Relaxed structures from a DFT study of one Zn atom on free-standing monolayer 1H-WS2 with O in place of one S of the upper face

They can include metastable forms and reference structures, such as a clean host or a free molecule. Learned potentials proposed many of the starting structures, and made any amorphous part.

A slab (OS53W27Zn), relaxed in r2SCAN+rVV10:
82
Lattice="14.2655 8.2362 0 -14.2655 8.2362 0 0 0 17" pbc="T T F"
S -0.001 0.022 5.887
S -1.598 2.763 6.025
S 1.595 2.763 6.025
S -11.095 8.27 6.025
S 11.092 8.27 6.025
S -1.577 13.741 6.025
S 1.574 13.741 6.025
S -4.763 2.771 6.061
S 4.76 2.771 6.061
S -9.509 5.511 6.055
S -6.342 5.515 6.073
S -3.174 5.51 6.068
S -0.001 5.515 6.055
S 3.172 5.51 6.068
S 6.34 5.515 6.073
S 9.507 5.511 6.055
S -7.928 8.262 6.068
S -4.756 8.258 6.077
S -1.588 8.256 6.073
S 1.585 8.256 6.072
S 4.754 8.258 6.077
S 7.925 8.262 6.068
S -6.339 11.003 6.073
S -3.168 11.003 6.068
S -0.001 10.996 6.061
S 3.165 11.002 6.067
S 6.337 11.003 6.073
W -1.528 0.903 7.536
W 1.525 0.903 7.536
W -0.001 14.732 7.536
W -6.342 3.683 7.633
W -3.165 3.666 7.617
W -0.001 3.661 7.595
W 3.163 3.666 7.617
W 6.34 3.683 7.633
W -11.115 6.438 7.595
W -7.935 6.431 7.629
W -4.755 6.424 7.637
W -1.585 6.418 7.629
W 1.583 6.418 7.629
W 4.753 6.424 7.637
W 7.933 6.431 7.629
W 11.113 6.438 7.594
W -9.529 9.176 7.617
W -6.345 9.174 7.637
W -3.169 9.176 7.637
W -0.001 9.172 7.633
W 3.166 9.176 7.637
W 6.343 9.174 7.637
W 9.526 9.176 7.617
W -4.749 11.924 7.629
W -1.575 11.932 7.617
W 1.573 11.932 7.617
W 4.747 11.924 7.629
O -0.001 0.022 8.626
S -1.554 2.698 9.153
S 1.551 2.698 9.153
S -4.744 2.76 9.188
S 4.742 2.76 9.188
S -9.539 5.528 9.18
S -6.348 5.514 9.196
S -3.163 5.492 9.192
S -0.001 5.481 9.18
S 3.161 5.492 9.192
S 6.346 5.514 9.196
S 9.537 5.528 9.18
S -11.173 8.264 9.153
S -7.949 8.262 9.192
S -4.756 8.258 9.2
S -1.584 8.251 9.196
S 1.582 8.251 9.196
S 4.754 8.258 9.2
S 7.946 8.262 9.192
S 11.17 8.264 9.153
S -6.337 11.008 9.196
S -3.157 11.021 9.191
S -0.001 11.017 9.188
S 3.155 11.021 9.191
S 6.334 11.008 9.196
S -1.543 13.811 9.153
S 1.541 13.811 9.153
Zn 0 0.03 11.113

A slab (OS53W27Zn), relaxed in r2SCAN+rVV10:
82
Lattice="14.2655 8.2362 0 -14.2655 8.2362 0 0 0 17" pbc="T T F"
Zn 11.124 6.423 5.491
S 0.017 0.01 8.193
S -1.581 2.749 8.335
S 1.612 2.749 8.335
S -11.079 8.259 8.335
S 11.11 8.262 8.333
S -1.555 13.727 8.333
S 1.59 13.73 8.335
S -4.746 2.758 8.371
S 4.776 2.758 8.371
S -9.492 5.498 8.363
S -6.325 5.501 8.382
S -3.157 5.496 8.377
S 0.015 5.504 8.363
S 3.187 5.497 8.377
S 6.355 5.502 8.38
S 9.519 5.496 8.359
S -7.912 8.248 8.377
S -4.74 8.244 8.386
S -1.572 8.244 8.382
S 1.601 8.245 8.382
S 4.769 8.246 8.386
S 7.94 8.25 8.375
S -6.324 10.989 8.38
S -3.151 10.989 8.375
S 0.015 10.984 8.371
S 3.181 10.991 8.377
S 6.353 10.99 8.382
W -1.507 0.888 9.848
W 1.539 0.889 9.849
W 0.015 14.724 9.848
W -6.325 3.67 9.943
W -3.148 3.653 9.928
W 0.016 3.65 9.902
W 3.179 3.654 9.928
W 6.356 3.67 9.942
W -11.097 6.425 9.902
W -7.918 6.418 9.938
W -4.738 6.411 9.947
W -1.568 6.406 9.938
W 1.599 6.407 9.938
W 4.768 6.412 9.946
W 7.948 6.419 9.936
W 11.128 6.425 9.894
W -9.512 9.162 9.928
W -6.329 9.161 9.946
W -3.153 9.163 9.946
W 0.015 9.16 9.943
W 3.182 9.164 9.946
W 6.358 9.161 9.946
W 9.541 9.162 9.928
W -4.733 11.911 9.936
W -1.561 11.919 9.928
W 1.589 11.92 9.928
W 4.763 11.912 9.938
O 0.015 0.009 10.93
S -4.728 2.746 11.497
S -1.537 2.686 11.459
S 1.568 2.688 11.459
S 4.758 2.748 11.497
S -9.523 5.516 11.489
S -6.332 5.501 11.506
S -3.147 5.479 11.501
S 0.015 5.468 11.489
S 3.177 5.48 11.501
S 6.363 5.502 11.504
S 9.555 5.517 11.484
S -7.931 8.248 11.501
S -4.74 8.245 11.509
S -1.568 8.239 11.506
S 1.598 8.239 11.506
S 4.77 8.246 11.509
S 7.961 8.248 11.5
S 11.185 8.248 11.456
S -11.154 8.251 11.459
S -6.32 10.996 11.504
S -3.142 11.008 11.5
S 0.014 11.006 11.497
S 3.171 11.008 11.501
S 6.351 10.996 11.505
S -1.531 13.799 11.456
S 1.557 13.799 11.459

A slab (OS53W27Zn), relaxed in r2SCAN+rVV10:
82
Lattice="14.2655 8.2362 0 -14.2655 8.2362 0 0 0 17" pbc="T T F"
Zn -0.015 14.387 5.454
S -0.011 0.009 8.227
S -1.607 2.745 8.372
S 1.586 2.745 8.372
S -4.772 2.754 8.409
S 4.75 2.754 8.409
S -9.518 5.494 8.4
S -6.351 5.498 8.419
S -3.183 5.493 8.414
S -0.011 5.5 8.4
S 3.161 5.493 8.414
S 6.329 5.498 8.419
S 9.495 5.494 8.4
S -7.937 8.245 8.414
S -4.766 8.241 8.424
S -1.597 8.24 8.419
S 1.575 8.24 8.419
S 4.744 8.241 8.424
S 7.915 8.245 8.414
S -11.105 8.255 8.372
S 11.083 8.255 8.372
S -6.35 10.986 8.419
S -3.178 10.986 8.414
S -0.011 10.98 8.407
S 3.156 10.986 8.414
S 6.328 10.986 8.419
S -1.589 13.724 8.371
S 1.567 13.724 8.371
W 1.512 0.884 9.886
W -0.011 3.646 9.939
W -11.123 6.422 9.94
W 11.101 6.422 9.94
W 12.731 9.12 9.886
W -0.011 14.718 9.879
W -3.174 3.65 9.965
W 3.152 3.65 9.965
W -6.351 3.666 9.98
W 6.329 3.666 9.98
W -7.944 6.414 9.975
W -4.764 6.407 9.984
W -1.594 6.402 9.975
W 1.572 6.402 9.975
W 4.742 6.407 9.984
W 7.922 6.414 9.975
W -9.538 9.159 9.965
W -6.355 9.157 9.984
W -3.178 9.16 9.983
W -0.011 9.156 9.98
W 3.156 9.16 9.983
W 6.333 9.157 9.984
W 9.516 9.159 9.965
W -4.759 11.908 9.975
W -1.586 11.916 9.965
W 1.563 11.916 9.965
W 4.737 11.908 9.975
O 14.255 8.239 10.965
S -4.753 2.743 11.535
S -1.563 2.683 11.496
S 1.542 2.683 11.496
S 4.732 2.743 11.535
S -9.549 5.512 11.526
S -6.357 5.497 11.543
S -3.173 5.476 11.538
S -0.011 5.464 11.525
S 3.151 5.476 11.538
S 6.335 5.497 11.543
S 9.527 5.512 11.526
S -11.181 8.247 11.496
S -7.957 8.244 11.539
S -4.766 8.241 11.546
S -1.594 8.235 11.543
S 1.572 8.235 11.543
S 4.744 8.242 11.546
S 7.935 8.244 11.539
S 11.159 8.247 11.496
S -6.346 10.992 11.543
S -3.167 11.004 11.538
S -0.011 11.002 11.534
S 3.145 11.004 11.538
S 6.325 10.992 11.543
S -1.552 13.795 11.494
S 1.53 13.795 11.494

A slab (OS53W27Zn), relaxed in r2SCAN+rVV10:
82
Lattice="14.2655 8.2362 0 -14.2655 8.2362 0 0 0 17" pbc="T T F"
Zn -0.001 3.623 5.483
S -0.001 16.448 8.201
S -1.601 2.715 8.341
S 1.599 2.715 8.341
S -11.096 8.226 8.343
S 11.094 8.226 8.343
S -1.575 13.697 8.343
S 1.573 13.697 8.343
S -6.342 5.47 8.39
S -3.175 5.466 8.383
S -0.001 5.475 8.368
S 3.173 5.466 8.383
S 6.34 5.47 8.39
S -7.929 8.217 8.385
S -4.757 8.214 8.394
S -1.588 8.213 8.389
S 1.586 8.213 8.389
S 4.755 8.214 8.394
S 7.926 8.217 8.385
S -9.506 10.962 8.379
S -6.34 10.958 8.39
S -3.168 10.959 8.385
S -0.001 10.952 8.379
S 3.166 10.959 8.385
S 6.338 10.958 8.39
S 9.503 10.962 8.379
S -4.76 13.702 8.371
S 4.757 13.702 8.371
W -3.164 3.623 9.936
W -0.001 3.618 9.902
W 3.162 3.623 9.936
W -7.935 6.386 9.946
W -1.586 6.375 9.945
W 1.583 6.375 9.945
W 7.933 6.386 9.946
W -12.744 9.092 9.857
W -9.529 9.131 9.936
W 9.527 9.131 9.936
W 12.742 9.092 9.857
W -4.75 11.88 9.946
W -1.576 11.888 9.936
W 1.574 11.888 9.936
W 4.748 11.88 9.946
W -3.154 14.629 9.91
W 3.152 14.629 9.91
W -0.001 14.69 9.857
W -4.755 6.38 9.954
W 4.753 6.38 9.954
W -6.346 9.129 9.954
W -3.169 9.132 9.954
W -0.001 9.128 9.95
W 3.167 9.132 9.954
W 6.344 9.129 9.954
W -7.926 11.874 9.951
W 7.924 11.874 9.951
O -0.001 16.45 10.938
S -1.551 2.657 11.465
S 1.549 2.657 11.465
S -3.163 5.449 11.508
S -0.001 5.434 11.493
S 3.161 5.449 11.508
S -6.348 5.47 11.513
S 6.346 5.47 11.513
S -11.172 8.219 11.467
S -7.948 8.217 11.509
S -4.757 8.214 11.517
S -1.584 8.207 11.513
S 1.582 8.207 11.513
S 4.754 8.214 11.517
S 7.946 8.217 11.509
S 11.17 8.219 11.467
S -9.525 10.952 11.505
S -6.337 10.964 11.514
S -3.158 10.976 11.509
S -0.001 10.973 11.505
S 3.156 10.976 11.509
S 6.335 10.964 11.514
S 9.523 10.952 11.505
S -4.729 13.72 11.496
S 4.727 13.72 11.496
S -1.544 13.766 11.467
S 1.542 13.766 11.467

A slab (OS53W27Zn), relaxed in r2SCAN+rVV10:
82
Lattice="14.2655 8.2362 0 -14.2655 8.2362 0 0 0 17" pbc="T T F"
Zn 1.803 1.052 5.449
S 14.255 8.231 8.231
S -1.605 2.737 8.376
S 1.588 2.74 8.376
S 4.754 2.746 8.411
S -6.348 5.489 8.423
S -3.18 5.485 8.419
S -0.008 5.492 8.405
S 3.165 5.485 8.418
S 6.333 5.489 8.423
S 9.5 5.486 8.405
S -11.099 8.243 8.375
S -7.934 8.236 8.418
S -4.763 8.233 8.428
S -1.594 8.232 8.423
S 1.579 8.232 8.424
S 4.748 8.233 8.428
S 7.92 8.236 8.418
S 11.087 8.246 8.377
S -6.346 10.978 8.423
S -3.174 10.978 8.418
S -0.007 10.972 8.413
S 3.159 10.977 8.419
S 6.331 10.977 8.423
S 9.497 10.982 8.413
S -1.581 13.717 8.377
S 1.567 13.716 8.376
S 4.751 13.721 8.405
W 1.516 0.877 9.883
W -0.009 3.638 9.944
W 11.105 6.413 9.943
W 12.735 9.113 9.89
W 3.145 14.647 9.944
W -0.007 14.711 9.89
W -3.171 3.642 9.969
W 3.156 3.641 9.969
W 6.333 3.658 9.984
W -7.941 6.406 9.979
W -4.761 6.399 9.988
W -1.591 6.394 9.98
W 1.576 6.394 9.979
W 4.746 6.399 9.988
W 7.926 6.406 9.979
W -6.352 9.149 9.987
W -0.007 9.148 9.985
W 6.337 9.148 9.988
W 9.52 9.15 9.969
W -9.535 9.15 9.969
W -3.175 9.152 9.988
W 3.16 9.151 9.988
W -4.756 11.899 9.979
W -1.582 11.907 9.969
W 1.568 11.907 9.97
W 4.741 11.899 9.98
W 7.918 11.893 9.984
O 14.26 8.234 10.969
S -1.56 2.675 11.5
S 1.545 2.672 11.498
S 4.735 2.735 11.538
S -6.354 5.489 11.547
S -3.17 5.468 11.543
S -0.008 5.456 11.53
S 3.155 5.467 11.543
S 6.339 5.489 11.547
S 9.531 5.503 11.53
S -11.18 8.24 11.498
S -7.955 8.236 11.542
S -1.591 8.227 11.547
S 1.575 8.226 11.547
S 7.94 8.236 11.543
S 11.163 8.239 11.5
S -6.343 10.983 11.547
S -3.164 10.996 11.543
S -0.007 10.993 11.539
S 3.15 10.995 11.543
S 6.329 10.983 11.547
S 9.516 10.971 11.539
S 4.72 13.739 11.53
S -1.55 13.786 11.5
S 1.536 13.786 11.5
S -4.763 8.233 11.551
S 4.748 8.233 11.551

A slab (OS53W27Zn), relaxed in r2SCAN+rVV10:
82
Lattice="14.2655 8.2362 0 -14.2655 8.2362 0 0 0 17" pbc="T T F"
S -13.809 8.062 6.662
S 1.689 2.753 6.99
S -1.628 2.879 7.026
S -3.132 5.703 7.019
S 7.627 8.091 7.018
S 10.73 8.146 7.01
S -10.833 8.175 6.956
S 1.724 13.646 6.993
S -9.378 5.43 7.05
S -6.249 5.447 7.104
S 6.254 5.412 7.084
S 0.014 5.533 7.061
S 3.151 5.48 7.075
S 9.437 5.468 7.108
S -7.797 8.2 7.069
S 4.656 8.199 7.098
S -4.7 8.299 7.099
S -1.55 8.334 7.084
S 1.565 8.259 7.084
S -9.457 10.943 7.059
S 6.383 10.942 7.109
S -6.318 10.975 7.088
S 0.015 11.042 7.074
S 3.211 10.959 7.079
S -3.134 11.055 7.09
S -1.545 13.855 7.053
S 9.62 10.895 7.178
Zn -0.635 0.971 8.197
W -12.421 9.064 8.46
W 0.21 14.704 8.488
W 3.201 3.62 8.609
W 0.085 3.665 8.583
W -10.967 6.374 8.565
W -7.832 6.377 8.643
W 1.576 6.417 8.64
W 11.028 6.442 8.634
W -1.553 6.51 8.649
W -9.394 9.1 8.614
W 11.342 9.756 8.646
W 1.638 11.908 8.623
W 4.802 11.869 8.648
W -1.544 12.011 8.629
W -3.071 4.02 8.653
W 7.774 6.329 8.668
W 4.697 6.36 8.663
W -4.703 6.472 8.667
W 9.064 8.868 8.674
W 3.129 9.148 8.662
W 6.215 9.096 8.678
W -6.287 9.164 8.661
W -3.122 9.23 8.662
W 0.018 9.221 8.652
W -7.93 11.846 8.654
W -4.754 11.898 8.657
W 7.979 11.855 8.672
O -13.854 8.111 9.554
S 1.625 2.62 10.107
S -10.987 8.183 10.146
S 1.67 13.774 10.132
S -1.458 13.944 10.111
S -1.551 2.814 10.177
S 3.126 5.433 10.206
S 6.246 5.397 10.244
S -9.444 5.474 10.188
S -6.27 5.462 10.222
S 0.022 5.475 10.185
S 9.466 5.473 10.198
S -7.849 8.204 10.216
S 1.555 8.246 10.223
S 4.642 8.192 10.243
S -4.703 8.303 10.232
S -1.541 8.328 10.228
S -9.504 10.919 10.195
S 9.638 10.903 10.16
S -6.325 10.978 10.231
S 3.187 10.995 10.215
S 6.362 10.962 10.228
S -3.11 11.077 10.213
S 0.021 11.077 10.198
S -3.114 5.688 10.298
S 7.636 8.084 10.338
S 10.798 8.135 10.279
